Relaxed surfaces of InThPo (I4/mmm)

Miller indices refer to the conventional cell with roughly a = 4.4 Å, c = 18.7 Å. A slab's termination, or an adsorbate's site, needn't be the most stable one. Unless it was free, the lattice is the bulk crystal's, which may come from another functional.

A (001) slab (2 In, 2 Po and 2 Th atoms), relaxed in RPBE:
6
Lattice="4.4847 0 0 0 4.4847 0 0 0 22.7239" pbc="T T F"
Po 0 0 7.619
Th 2.242 2.242 8.826
In 2.242 0 11.362
In 0 2.242 11.362
Th 2.242 2.242 13.897
Po 0 0 15.105

A (001) slab with C added as an adsorbate (1 C, 4 In, 4 Po and 4 Th atoms), relaxed in RPBE with the first 8 atoms held:
13
Lattice="4.4847 4.4847 0 -4.4847 4.4847 0 0 0 22.7239" pbc="T T F"
Po 0 0 6.369
Po 0 4.485 6.369
Th -2.242 2.242 7.576
Th 2.242 2.242 7.576
In 0 2.242 10.112
In -2.242 4.485 10.112
In 2.242 4.485 10.112
In 0 6.727 10.112
C 0 1.882 12.366
Th -2.232 2.352 12.77
Th 2.232 2.352 12.77
Po 0 0.173 13.993
Po 0 4.83 14.237

A (001) slab (4 In, 4 Po and 4 Th atoms), relaxed in RPBE with the first 8 atoms held:
12
Lattice="4.4847 4.4847 0 -4.4847 4.4847 0 0 0 22.7239" pbc="T T F"
Po 0 0 6.369
Po 0 4.485 6.369
Th -2.242 2.242 7.576
Th 2.242 2.242 7.576
In 0 2.242 10.112
In -2.242 4.485 10.112
In 2.242 4.485 10.112
In 0 6.727 10.112
Th -2.242 2.242 12.633
Th 2.242 2.242 12.633
Po 0 4.484 13.838
Po 0 8.968 13.838

A (001) slab with CO added as an adsorbate (1 C, 4 In, 1 O, 4 Po and 4 Th atoms), relaxed in RPBE with the first 8 atoms held:
14
Lattice="4.4847 4.4847 0 -4.4847 4.4847 0 0 0 22.7239" pbc="T T F"
Po 0 0 6.369
Po 0 4.485 6.369
Th -2.242 2.242 7.576
Th 2.242 2.242 7.576
In 0 2.242 10.112
In -2.242 4.485 10.112
In 2.242 4.485 10.112
In 0 6.727 10.112
Th 2.243 2.243 12.627
Th -2.24 2.244 12.661
Po 0 0.001 13.824
Po 0.002 4.486 13.824
C -2.231 2.255 15.308
O -2.224 2.262 16.457
